Relaxed structures: W3Os on amorphous Al2O3

The learned potential PET-MAD made the oxide and the electrode by melting and quenching. DFT then relaxed the atoms toward forces of 0.1 eV/Å.

A periodic stack of oxide and electrode (Al58O87Os20W59), relaxed in r2SCAN:
224
Lattice="10.5 0 0 0 10.5 0 0 0 27.5801" pbc="T T T"
O 4.209 0.047 0.041
Al 1.867 2.408 0.122
O 9.833 10.14 0.054
O 7.368 8.261 0.274
Al 9.705 3.296 0.546
O 1.697 5.941 0.682
O 6.706 5.493 0.806
Al 0.044 6.328 0.811
O 0.872 3.28 1.308
O 3.933 4.63 1.289
O 8.829 1.851 1.397
O 6.028 2.862 1.386
O 9.592 4.959 1.459
O 2.499 9.441 1.482
O 6.478 0.048 1.649
Al 9.732 0.31 1.704
Al 4.749 10.053 1.677
Al 7.157 1.627 1.939
O 2.988 2.053 1.872
Al 7.136 8.858 1.953
Al 4.417 3.116 2.135
Al 2.587 5.469 2.067
O 0.116 7.627 2.1
O 5.327 8.426 2.138
O 0.7 0.93 2.339
Al 6.823 5.776 2.532
Al 1.685 8.293 2.54
O 8.789 9.521 2.574
O 7.648 7.326 2.829
Al 2.33 0.417 2.942
Al 1.288 2.724 2.946
O 2.88 7.055 2.867
Al 9.409 4.603 3.18
O 4.119 0.105 3.268
O 7.672 4.407 3.283
Al 9.293 7.784 3.346
Al 4.512 7.495 3.389
O 2.128 4.465 3.498
O 5.327 5.948 3.471
O 7.304 1.762 3.663
O 5.083 3.316 3.778
O 10.214 3.202 3.874
O 1.504 9.453 3.866
O 9.669 6.078 4.008
O 2.056 1.693 4.217
Al 6.883 3.311 4.451
Al 4.744 4.738 4.805
O 4.493 8.461 4.861
Al 4.72 10.235 4.944
O 9.587 0.575 5.047
Al 7.789 0.8 5.076
O 9.837 8.227 5.051
Al 0.279 9.719 5.138
Al 2.205 4.952 5.278
O 6.377 10.421 5.348
Al 9.975 2.317 5.417
O 3.637 6.036 5.419
O 6.307 4.577 5.593
Al 9.939 6.492 5.705
Al 2.61 2.037 5.826
O 8.136 2.516 5.826
O 3.399 3.654 5.825
O 3.534 0.496 6.11
O 0.85 5.563 6.098
O 0.968 2.686 6.293
Al 4.326 7.429 6.302
O 8.649 5.946 6.747
O 1.032 9.995 6.674
Al 6.896 5.614 6.92
O 5.885 7.071 6.968
O 3.283 8.323 7.346
Al 2.717 10.022 7.466
W 7.9 2.661 8.017
W 0.666 3.781 8.076
Os 3.994 3.772 8.056
W 0.017 10.133 8.477
W 9 4.894 8.624
W 6.205 4.297 9.121
Os 8.523 8.605 9.149
W 7.376 0.33 9.2
W 6.176 7.277 9.153
W 4.984 1.823 9.376
W 3.173 7.862 9.387
W 9.917 2.002 9.55
W 2.386 2.927 9.698
Os 1.518 5.745 9.662
W 2.052 0.201 9.928
W 3.999 5.381 10.201
W 0.696 8.217 10.172
W 4.819 9.839 10.182
W 9.172 6.669 10.603
Os 8.013 3.706 10.888
W 0.066 4.132 11.063
W 9.592 10.307 11.206
W 6.722 5.915 11.335
W 7.358 8.672 11.424
W 6.889 1.129 11.47
Os 5.356 3.327 11.574
W 4.679 7.67 11.597
Os 1.118 1.677 11.895
W 3.813 1.343 12.021
W 2.594 4.024 12.122
W 2.352 9.233 12.2
W 1.496 6.677 12.309
Os 9.1 2.022 12.605
Os 5.276 9.725 12.82
Os 4.702 5.532 12.929
Os 9.099 5.533 12.907
Os 9.893 8.21 12.88
W 7.007 4.158 13.539
W 0.279 3.917 13.694
W 7.942 10.189 13.691
W 0.369 0.043 13.757
W 6.066 1.434 14.033
W 7.51 7.253 14.046
Os 3.898 7.757 14.242
W 4.409 3.361 14.3
W 2.132 2.161 14.383
Os 3.383 10.437 14.4
W 2.555 5.304 14.515
Os 1.482 8.364 14.799
W 10.376 6.441 15.137
W 9.446 1.891 15.177
W 5.976 9.02 15.402
W 5.484 5.951 15.525
W 8.542 4.691 15.716
W 9.222 9.151 15.684
Os 6.39 3.318 16.055
W 1.309 0.508 16.337
W 4.471 1.207 16.321
W 1.031 3.837 16.258
W 7.368 0.826 16.45
W 3.341 9.092 16.768
W 2.456 6.405 16.903
W 7.837 7.113 16.884
W 4.174 4.213 17.094
W 0.432 8.146 17.401
W 10.093 5.463 17.759
W 5.032 7.082 17.765
W 9.421 0.119 17.929
Os 8.345 2.965 17.87
W 6.508 9.41 17.879
Os 0.231 2.27 18.073
W 2.81 2.038 18.2
W 6.706 5.01 18.175
W 5.71 1.935 18.334
Os 1.897 4.586 18.603
Os 1.524 10.202 18.743
Os 4.238 10.336 18.825
W 8.931 8.324 18.932
W 2.616 7.976 19.123
Al 8.011 3.567 20.323
O 6.628 4.784 20.437
Al 0.536 2.55 20.529
O 1.738 3.904 20.561
O 3.566 7.751 20.798
Al 4.996 8.928 20.916
O 9.138 8.039 21.046
O 9.607 3.423 21.184
O 6.65 9.76 21.224
O 6.04 7.334 21.256
O 7.519 2.254 21.44
Al 2.112 5.301 21.506
Al 5.564 5.66 21.607
O 1.385 6.948 21.581
Al 7.491 8.26 21.595
O 0.156 1.221 21.769
Al 6.797 0.809 21.995
O 3.839 5.307 21.99
Al 10.246 7.164 22.216
Al 9.155 2.04 22.363
Al 2.839 8.098 22.391
O 9.384 5.729 22.526
O 4.324 9.219 22.605
O 2.461 1.719 22.927
O 1.662 9.327 22.931
O 8.316 0.496 23.001
Al 1.225 0.575 23.014
O 5.392 1.093 22.962
O 1.56 4.742 23.159
Al 10.305 4.598 23.449
O 7.537 8.27 23.361
O 6.039 5.666 23.463
Al 3.978 1.937 23.582
O 9.805 2.924 23.778
Al 3.159 5.156 23.835
O 3.016 7.067 23.822
O 4.333 3.623 24.014
O 0.002 7.544 24.067
Al 5.016 9.972 24.088
Al 8.124 9.755 24.234
Al 6.433 7.222 24.264
Al 5.921 4.22 24.543
O 7.275 3.12 24.575
Al 1.108 8.852 24.569
O 0.53 0.069 24.701
O 5.115 8.236 24.89
O 6.608 10.381 24.895
O 4.037 0.753 25.011
O 9.695 5.031 25.119
Al 9.303 6.774 25.297
Al 7.096 1.513 25.36
Al 9.091 3.273 25.413
O 8.938 8.85 25.448
Al 3.634 7.318 25.542
O 3.128 5.51 25.597
O 7.403 6.663 25.645
O 8.784 1.317 25.682
O 2.334 8.634 25.982
Al 10.434 0.841 26.233
O 5.6 4.557 26.279
Al 4.39 1.505 26.569
O 6.052 2.023 26.649
O 0.14 2.657 26.65
O 3.375 2.956 26.915
Al 3.968 4.928 27.018
O 9.811 7.145 27.038
O 1.636 0.75 27.065
O 8.313 3.648 27.054
O 4.63 6.825 27.055
Al 8.932 8.707 27.145
Al 6.423 6.8 27.187
Al 2.588 9.824 27.316
Al 6.623 3.748 27.482

A periodic stack of oxide and electrode (Al58O87Os20W59), relaxed in r2SCAN:
224
Lattice="10.5 0 0 0 10.5 0 0 0 27.7607" pbc="T T T"
Al 0.479 0.364 0.146
O 6.306 3.643 0.103
O 9.102 4.512 0.173
Al 2.909 5.98 0.16
Al 5.848 1.951 0.42
O 6.461 6.134 0.372
O 4.101 1.507 0.527
O 3.12 4.275 0.538
Al 2.753 2.646 0.687
Al 3.657 10.265 0.819
O 1.111 6.115 0.93
O 1.894 9.894 0.933
Al 7.52 4.849 1.045
Al 5.703 7.708 1.078
Al 1.148 7.978 1.054
O 9.78 8.256 1.101
Al 10.229 5.217 1.407
O 4.046 6.874 1.453
O 5.064 9.514 1.584
O 10.318 1.079 1.768
O 6.33 1.479 2.062
O 8.777 6.065 2.097
O 2.323 2.438 2.393
O 6.696 7.737 2.539
O 8.204 9.764 2.52
O 7.375 4.132 2.625
Al 8.542 7.951 2.579
Al 6.447 10.219 2.589
Al 0.583 2.364 2.727
O 0.219 4.1 2.664
O 1.66 7.87 2.823
Al 3.176 6.869 3.036
Al 9.428 0.385 3.327
Al 6.722 2.69 3.394
O 2.619 5.26 3.474
Al 3.068 3.565 3.587
Al 8.157 5.428 3.756
O 8.12 1.572 3.895
O 4.67 2.883 3.956
O 0.281 1.459 4.192
O 8.655 7.226 4.25
Al 5.994 7.762 4.233
O 5.957 9.741 4.181
O 4.196 7.612 4.299
Al 0.85 4.968 4.413
Al 0.953 8.306 4.446
O 6.451 5.935 4.452
O 10.082 9.5 4.451
O 9.528 4.783 4.803
O 1.768 3.42 4.906
O 7.017 3.424 5.068
O 1.062 6.646 5.229
O 2.065 9.253 5.338
Al 1.413 1.701 5.546
Al 7.862 1.879 5.659
Al 4.616 2.413 5.696
Al 6.309 4.846 5.83
Al 3.516 8.46 5.766
O 6.632 8.156 5.901
Al 6.297 9.961 5.938
O 3.139 1.457 6.043
Al 8.15 7.32 5.969
O 8.103 0.113 6.063
O 6.021 1.366 6.116
Al 9.747 9.984 6.231
O 4.816 4.067 6.428
Al 9.239 4.502 6.582
O 4.544 9.669 6.56
O 7.773 5.642 6.669
O 0.449 0.787 6.774
O 8.901 2.782 6.779
O 9.367 8.286 6.815
O 3.158 7.232 6.989
O 0.297 5.095 7.146
Al 1.478 6.501 7.208
Al 3.567 0.366 7.591
W 6.405 1.494 8.274
W 4.42 3.993 8.442
W 0.695 1.27 8.82
W 9.209 8.076 8.837
W 3.777 7.745 8.92
W 8.89 2.751 8.966
W 10.283 5.15 9.186
W 7.682 5.562 9.254
Os 7.95 10.489 9.523
W 3.371 2.054 9.72
Os 2.485 5.02 9.737
Os 1.107 7.305 9.699
W 5.368 10.265 9.771
Os 0.092 9.756 9.933
W 6.362 3.284 10.05
W 5.121 5.917 9.979
Os 6.998 7.979 10.088
W 2.713 9.58 10.242
W 0.952 3.219 10.585
W 9.377 1.44 11.259
W 8.812 4.029 11.486
W 9.005 6.681 11.46
Os 4.069 3.888 11.592
Os 1.526 0.902 11.714
W 3.012 6.77 11.695
W 4.918 8.46 11.668
W 4.438 0.913 11.91
W 8.977 9.298 11.981
W 0.676 5.531 12.142
W 6.473 5.617 12.065
W 0.797 8.369 12.121
W 6.86 0.132 12.177
W 6.273 2.928 12.71
Os 7.108 7.832 13.062
Os 0.25 3.1 13.332
W 2.808 9.496 13.344
W 10.486 0.252 13.626
W 2.868 1.954 13.645
W 2.786 4.668 13.721
W 8.431 2.111 13.961
W 8.432 5.108 14.013
W 4.513 6.979 13.972
Os 1.763 7.261 14.312
W 9.646 7.567 14.297
W 5.277 9.492 14.251
Os 5.496 4.694 14.396
W 8.016 10.016 14.612
W 5.777 1.457 14.822
W 0.515 5.141 15.081
W 1.237 2.22 15.62
W 6.852 7.23 15.601
Os 3.449 0.477 15.806
W 3.922 3.196 15.827
W 1.017 9.713 15.78
Os 3.448 8.396 16.02
Os 9.339 3.352 16.056
W 2.941 5.739 16.359
W 6.701 3.799 16.485
Os 7.702 1.341 16.601
W 8.898 5.894 16.68
W 8.968 8.896 16.83
W 6.07 9.561 16.772
W 0.816 7.299 16.99
Os 5.092 6.584 17.347
W 10.302 1.066 17.583
W 0.956 4.372 17.621
W 5.065 1.403 17.726
Os 2.384 2.216 17.875
Os 2.323 10.061 18.094
W 4.225 3.962 18.164
Os 6.915 5.263 18.516
W 7.362 7.921 18.616
W 8.983 3.447 18.672
W 4.117 8.485 18.682
W 8.107 0.388 18.872
W 9.611 6.749 18.919
W 0.069 9.37 18.923
W 6.629 2.63 19.303
Os 5.777 10.144 19.393
O 10.101 3.317 20.462
O 3.562 7.911 20.507
Al 10.014 1.484 20.555
O 6.788 7.263 20.701
O 1.983 4.996 20.944
Al 6.329 4.834 21.005
Al 2.111 8.895 21.005
O 0.309 9.326 21.008
O 9.646 6.586 21.076
O 6.032 3.043 21.224
Al 5.118 7.505 21.227
Al 1.092 3.445 21.537
O 4.818 5.709 21.492
Al 0.748 6.073 21.564
O 0.91 1.615 21.706
Al 8.084 6.92 21.801
O 9.147 0.741 22.049
Al 3.436 4.807 22.144
O 1.674 7.449 22.156
Al 9.585 9.521 22.234
O 2.604 3.26 22.45
O 2.668 9.972 22.377
O 7.358 5.441 22.523
O 5.279 8.691 22.547
O 6.61 0.59 22.573
O 8.2 8.492 22.722
Al 5.71 2.185 22.773
O 0.333 4.846 22.839
Al 1.327 0.483 23.011
Al 8.066 1.298 23.289
O 4.733 3.675 23.425
Al 6.768 9.499 23.407
O 4.365 1.108 23.537
Al 4.137 9.755 23.506
O 7.297 2.827 23.626
O 0.169 9.691 23.646
O 3.218 5.771 23.733
Al 3.297 2.456 23.828
Al 2.267 7.253 23.785
Al 7.327 4.546 24.064
O 1.73 1.564 24.382
Al 0.031 5.369 24.461
O 8.082 0.124 24.608
O 3.046 8.624 24.588
O 0.718 7.028 24.67
O 5.637 9.518 24.786
Al 4.214 4.782 24.875
O 8.825 5.006 24.948
Al 10.483 8.711 25.151
O 6.052 4.881 25.273
O 3.197 3.34 25.403
O 0.563 4.166 25.719
Al 1.576 2.699 25.76
O 9 2.353 25.981
O 9.103 8.121 25.961
Al 8.226 0.875 26.206
Al 9.37 3.949 26.298
Al 2.61 8.939 26.288
O 1.006 9.702 26.273
O 4.079 5.742 26.478
Al 5.789 9.762 26.49
O 6.535 0.866 26.919
O 4.062 9.705 26.932
Al 5.637 5.088 26.989
O 1.435 1.934 27.378
O 2.283 7.623 27.368
O 9.229 10.484 27.354
Al 8.675 8.776 27.477
O 6.807 8.694 27.555

A periodic stack of oxide and electrode (Al58O87Os20W59), relaxed in r2SCAN:
224
Lattice="10.5 0 0 0 10.5 0 0 0 27.4815" pbc="T T T"
O 4.2 5.299 0.089
O 10.402 7.342 0.13
O 6.04 10.267 0.181
Al 6.058 8.543 0.348
O 7.053 4.195 0.377
O 0.536 1.659 0.551
Al 5.362 4.055 0.569
Al 0.877 3.405 0.716
O 7.709 8.041 0.795
Al 2.616 5.423 0.9
Al 5.942 1.236 1.034
O 4.557 8.09 1.137
O 0.622 9.626 1.131
Al 8.161 3.534 1.501
O 2.42 3.738 1.639
O 9.936 4.002 1.591
O 7.571 1.828 1.721
Al 0.424 7.908 1.839
O 1.747 6.579 1.95
Al 0.857 0.659 2.019
O 4.83 1.457 2.433
O 5.066 4.076 2.395
O 9.422 7.044 2.54
O 2.398 1.097 2.674
Al 3.549 2.857 2.717
O 6.314 6.848 2.78
Al 4.728 7.669 2.807
Al 7.826 7.9 2.788
O 8.009 4.605 2.938
Al 9.677 5.309 2.904
O 7.644 9.628 2.897
Al 8.209 0.725 3.019
O 10.029 0.902 3.14
Al 3.832 0.238 3.23
Al 6.316 5.116 3.236
O 0.997 8.315 3.604
O 3.771 6.475 3.722
Al 1.921 6.677 3.742
O 4.414 9.156 3.703
O 0.524 5.464 4.076
O 2.913 3.207 4.435
O 8.102 1.543 4.601
O 7.808 7.657 4.792
O 3.94 0.684 4.912
Al 9.912 1.081 4.964
O 6.441 5.158 4.96
Al 0.342 9.058 5.082
O 9.276 9.892 5.292
O 1.074 0.144 5.464
O 2.146 6.704 5.524
Al 3.837 2.229 5.641
O 10.378 2.679 5.6
Al 1.51 3.371 5.631
Al 3.875 6.449 5.594
Al 4.684 9.656 5.599
O 6.385 10.321 5.718
O 5.492 2.632 5.82
Al 7.665 6.233 5.839
Al 6.943 1.574 5.949
Al 0.456 6.095 5.91
Al 7.765 9.117 5.859
O 9.24 5.434 6.041
O 4.804 7.891 6.028
O 0.129 7.859 6.377
Al 5.972 4.244 6.464
O 4.275 4.977 6.504
O 7.752 3.09 6.726
O 1.06 4.644 6.734
O 2.427 2.206 6.756
Al 9.505 3.82 6.908
Al 1.922 0.373 7.03
O 3.541 10.052 7.039
O 6.869 5.55 7.279
Os 5.133 7.777 8.112
W 10.118 8.706 8.145
Os 7.634 8.518 8.345
Os 4.038 5.247 8.617
Os 7.434 2.494 8.719
W 1.775 2.735 8.893
W 3.903 9.814 9.017
W 6.435 0.147 9.216
W 6.639 6.091 9.195
Os 1.009 0.053 9.327
W 1.649 5.457 9.288
Os 9.953 3.534 9.439
W 9.194 6.292 9.546
W 5.22 3.222 9.583
W 9.253 1.066 9.875
Os 3.405 7.439 9.967
Os 0.709 7.828 10.138
Os 3.618 1.473 10.335
W 8.594 8.945 10.636
W 5.946 8.343 10.681
W 7.602 3.814 11.029
W 2.872 4.06 11.101
Os 1.185 1.955 11.312
W 5.068 5.757 11.339
W 0.003 5.111 11.382
W 2.226 9.8 11.534
W 7.248 0.91 11.718
W 7.805 6.542 11.819
W 4.808 10.28 11.948
W 10.204 10.209 12.133
W 2.46 6.988 12.231
W 5.302 2.891 12.281
W 9.515 2.546 12.437
W 10.244 7.32 12.74
Os 7.612 9.006 13.06
W 3.141 1.837 13.174
W 1.201 4.032 13.404
W 3.705 4.925 13.578
Os 6.344 5.204 13.567
W 5.208 7.939 13.616
Os 9.05 4.992 13.707
W 7.354 2.935 13.93
W 2.906 9.35 13.985
W 8.565 0.653 14.13
W 5.569 0.512 14.364
W 0.988 1.045 14.413
W 10.062 8.97 14.653
Os 2.31 6.911 14.786
W 7.823 7.081 14.803
W 5.052 3.186 15.299
W 9.931 3.076 15.362
W 5.008 6.145 15.645
Os 3.304 0.887 15.746
W 2.407 3.574 15.705
W 10.425 6.394 15.712
W 7.083 9.437 15.885
W 7.682 4.598 16.233
W 4.328 8.755 16.207
Os 7.502 1.865 16.294
W 9.688 0.386 16.496
W 1.449 9.195 16.497
W 2.474 6.551 17.307
W 9.086 8.337 17.335
W 5.534 0.688 17.365
W 1.247 1.794 17.411
Os 0.266 4.512 17.396
Os 6.666 7.009 17.367
Os 4.756 4.759 17.695
Os 3.728 2.372 17.832
W 3.122 10.075 18.212
W 6.489 3.102 18.336
W 9.293 2.597 18.36
W 8.757 5.788 18.352
W 8.138 0.297 18.512
W 4.463 7.33 18.631
W 2.403 4.377 18.668
W 0.478 7.385 18.718
W 6.179 9.182 18.771
W 0.368 10.219 18.79
O 9.316 2.94 20.433
Al 7.956 4.08 20.387
O 2.171 4.768 20.632
O 6.446 2.938 20.674
O 4.155 7.401 20.685
O 5.923 9.766 20.737
Al 2.672 6.439 20.813
O 1.179 7.404 20.772
Al 6.625 1.004 20.926
Al 9.075 6.549 21.209
Al 1.4 9.117 21.177
O 0.052 10.295 21.175
O 1.223 2.058 21.281
O 3.033 9.963 21.323
Al 4.535 8.964 21.438
O 8.295 0.691 21.506
Al 9.969 1.668 21.473
O 8.5 8.124 21.598
O 3.559 2.534 21.665
O 7.909 5.26 21.729
Al 2.069 3.507 21.784
Al 2.595 1.069 21.895
Al 9.036 9.655 22.018
Al 5.159 3.086 22.115
O 5.067 4.948 22.274
O 5.732 1.305 22.469
O 2.746 6.43 22.637
O 10.098 6.256 22.752
Al 6.717 5.02 22.938
O 1.213 8.739 23.006
O 4.72 8.421 23.116
O 10.019 2.278 23.211
Al 1.169 6.997 23.205
Al 4.452 6.441 23.285
O 7.09 3.366 23.392
O 1.925 0.778 23.518
O 1.915 3.721 23.54
O 9.449 9.889 23.757
O 6.308 6.421 23.872
Al 8.635 2.863 24.135
O 4.75 3.106 24.054
Al 6.007 1.844 24.158
Al 0.746 10.031 24.216
Al 1.165 2.208 24.353
Al 9.621 5.902 24.459
Al 3.351 3.943 24.647
Al 5.073 9.458 24.57
O 7.672 1.449 24.848
O 6.864 9.188 24.798
O 9.173 4.322 24.894
O 3.889 5.675 24.895
O 0.766 6.458 24.887
O 4.886 0.664 25.028
Al 6.978 7.418 25.098
Al 8.303 10.305 25.057
O 0.266 1.083 25.399
O 8.659 7.127 25.478
O 4.046 8.505 25.613
O 2.645 2.644 25.677
O 1.171 9.278 25.808
Al 3.823 1.428 26.335
Al 4.241 6.725 26.373
O 5.967 7.234 26.504
Al 1.023 6.501 26.583
Al 2.724 9.025 26.629
O 9.143 9.809 26.554
Al 0.353 0.099 26.897
O 2.57 7.197 27.026
O 2.936 0.169 27.138
Al 8.944 8.094 27.052
O 1.3 4.873 27.223
O 4.976 2.386 27.422

A periodic stack of oxide and electrode (Al58O87Os20W59), relaxed in r2SCAN:
224
Lattice="10.5 0 0 0 10.5 0 0 0 28.4629" pbc="T T T"
O 7.867 9.568 0.028
Al 1.407 8.118 0.142
Al 3.536 1.112 0.286
O 4.441 2.643 0.344
Al 9.165 5.128 0.487
O 5.529 7.434 0.491
O 4.92 10.339 0.571
O 8.651 3.422 0.695
Al 1.928 5.522 0.701
Al 4.275 8.701 0.808
Al 9.632 9.583 0.775
Al 6.056 3.058 0.885
O 7.988 6.226 0.969
Al 6.633 10.407 0.972
O 7.01 1.597 1.08
O 9.68 0.759 1.187
O 0.238 5.085 1.267
O 0.965 9.395 1.407
O 2.238 7.098 1.516
Al 6.435 6.287 1.622
Al 1.043 0.806 1.689
O 5.619 4.647 1.745
Al 8.703 2.071 1.884
O 2.88 1.241 2.119
O 9.291 8.518 2.093
O 2.452 4.5 2.247
O 3.925 8.906 2.539
O 0.232 2.473 2.555
O 6.7 9.613 2.597
Al 0.755 4.151 2.704
Al 4.12 4.7 2.791
Al 2.893 7.548 3.07
O 6.815 6.992 3.236
Al 7.913 8.396 3.153
O 4.224 6.366 3.34
Al 0.152 8.958 3.263
O 7.889 2.292 3.4
O 0.591 0.153 3.475
Al 3.608 1.921 3.615
Al 5.18 9.674 3.623
O 5.073 0.922 3.946
O 4.407 3.523 4.049
O 1.49 8.01 4.067
Al 0.544 1.723 4.201
O 0.27 4.389 4.362
O 9.16 8.475 4.397
O 2.151 2.416 4.549
Al 5.515 6.906 4.491
Al 6.778 1.605 4.563
O 5.164 8.522 4.882
O 7.576 0.253 5.292
O 2.377 5.757 5.266
Al 2.088 4.026 5.466
O 5.826 5.619 5.609
O 10.243 1.633 5.698
Al 1.498 7.158 5.69
O 6.319 2.702 5.898
Al 5.05 3.982 5.949
Al 9.967 4.845 5.892
O 10.305 6.611 6.019
Al 9.182 7.998 6.054
Al 8.966 0.5 6.232
O 8.313 4.524 6.406
O 3.418 3.823 6.641
O 7.679 7.443 6.733
O 9.829 9.5 6.706
O 0.769 3.858 6.779
Al 7.053 5.755 7.036
O 1.837 8.27 7.046
Al 7.383 3.128 7.364
O 8.736 1.833 7.469
Al 0.129 2.25 7.469
O 5.916 4.378 7.699
O 1.026 0.76 7.865
Al 0.686 9.47 7.96
W 2.312 4.689 8.362
W 2.679 7.308 8.749
W 7.875 7.809 8.784
W 4.697 5.187 9.181
W 0.055 6.722 9.28
W 5.285 8.066 9.319
Os 8.399 5.379 9.475
W 8.571 2.07 9.6
W 6.723 10.398 9.759
W 5.865 2.46 9.913
W 0.712 0.884 9.966
Os 9.244 9.527 10.008
W 3.024 2.967 10.152
W 0.016 3.912 10.163
W 3.822 10.131 10.253
W 1.457 8.663 10.653
W 1.94 5.554 10.948
W 6.827 6.729 11.209
W 3.962 7.22 11.337
W 7.872 3.847 11.505
W 5.052 4.575 11.603
W 9.59 6.915 11.628
W 7.872 0.757 11.864
Os 5.785 9.291 11.917
W 4.756 1.51 12.003
Os 10.11 2.035 12.01
Os 1.995 0.872 12.166
Os 10.114 9.449 12.483
W 2.549 3.291 12.668
W 10.361 4.671 12.899
W 1.615 7.304 13.032
W 3.448 9.423 13
W 7.851 8.571 13.319
W 7.653 5.526 13.517
Os 3.454 5.47 13.579
W 5.404 7.066 13.708
Os 6.471 0.925 13.952
W 8.206 2.888 14.016
W 5.353 3.41 13.994
W 9.257 0.53 14.419
Os 1.28 9.893 14.393
Os 3.451 1.199 14.501
W 0.669 2.504 14.464
W 9.959 7.232 14.476
Os 5.448 9.372 14.858
Os 1.34 5.478 15.135
W 3.14 7.699 15.203
W 9.394 4.683 15.571
W 3.121 3.517 15.723
W 7.524 7.217 15.664
W 4.882 5.499 16.04
Os 9.278 9.149 16.034
W 5.426 2.045 16.27
Os 7.083 4.128 16.25
W 1.145 1.085 16.576
W 3.563 10.159 16.603
W 9.009 1.985 16.675
W 1.289 8.73 16.671
W 7.087 10.309 16.922
W 0.815 3.794 17.235
W 5.297 8.193 17.152
Os 10.345 6.479 17.317
W 2.546 6.174 17.375
W 6.841 5.94 18.037
Os 2.979 2.303 18.224
W 4.951 3.783 18.205
Os 8.094 8.212 18.275
Os 10.078 10.134 18.326
Os 7.228 2.513 18.486
W 8.998 4.474 18.482
W 5.106 0.442 18.576
W 2.049 0.092 18.928
Os 3.164 8.414 18.952
W 10.327 2.094 19.096
W 4.438 6.25 19.15
W 0.69 8.015 19.208
W 2.27 4.456 19.378
W 7.869 0.334 19.472
W 5.99 8.622 19.53
O 8.949 5.362 20.412
Al 8.652 7.109 20.428
O 1.079 4.742 21.012
O 10.384 7.648 20.991
O 10.404 2.32 21.139
Al 9.888 4.067 21.111
Al 4.578 5.176 21.535
O 8.465 0.27 21.589
O 3.43 3.751 21.674
O 7.84 7.699 22.032
Al 9.148 1.772 22.247
O 8.642 3.529 22.387
O 6.167 5.254 22.379
O 2.082 0.766 22.512
Al 2.087 4.954 22.474
Al 0.704 7.792 22.524
Al 2.775 2.34 22.565
Al 8.414 9.313 22.604
O 3.523 5.994 22.873
Al 6.705 6.805 23.096
O 2.242 8.469 23.079
O 0.887 6.165 23.199
Al 7.316 4.253 23.332
O 10.039 8.896 23.365
O 1.699 3.52 23.49
Al 2.412 10.124 23.73
Al 3.64 7.519 23.818
O 5.444 7.842 23.756
O 7.354 9.797 23.909
O 9.321 1.476 24.006
O 3.768 2.15 24.011
O 6.583 3.102 24.334
O 7.692 5.819 24.252
O 3.957 9.764 24.526
Al 5.757 9.521 24.711
Al 0.653 5.672 24.861
Al 5.244 2.233 24.993
O 9.886 4.462 24.977
Al 8 0.715 25.114
Al 2.625 3.297 25.074
Al 10.354 8.934 25.13
Al 10.033 2.704 25.166
O 6.186 0.754 25.427
O 10.143 7.101 25.436
O 1.327 9.992 25.38
O 2.155 5.02 25.523
O 3.098 7.552 25.56
Al 8.691 5.96 25.73
O 1.202 2.284 25.776
O 8.967 9.791 25.863
O 4.151 3.207 26.074
O 8.701 2.138 26.297
Al 3.639 9.213 26.323
O 5.419 8.76 26.388
O 7.638 7.24 26.637
Al 1.724 0.842 26.666
O 4.873 5.858 26.742
Al 2.958 6.121 26.703
O 3.428 0.469 26.868
Al 5.898 7.217 27.121
O 8.873 4.929 27.19
Al 8.534 8.664 27.154
Al 8.097 3.336 27.421
Al 4.625 4.11 27.477
O 6.408 3.696 27.707
O 1.46 6.569 27.699
O 10.21 8.618 27.837
O 3.042 8.673 28.002
O 3.156 4.873 28.107
O 1.649 1.114 28.425
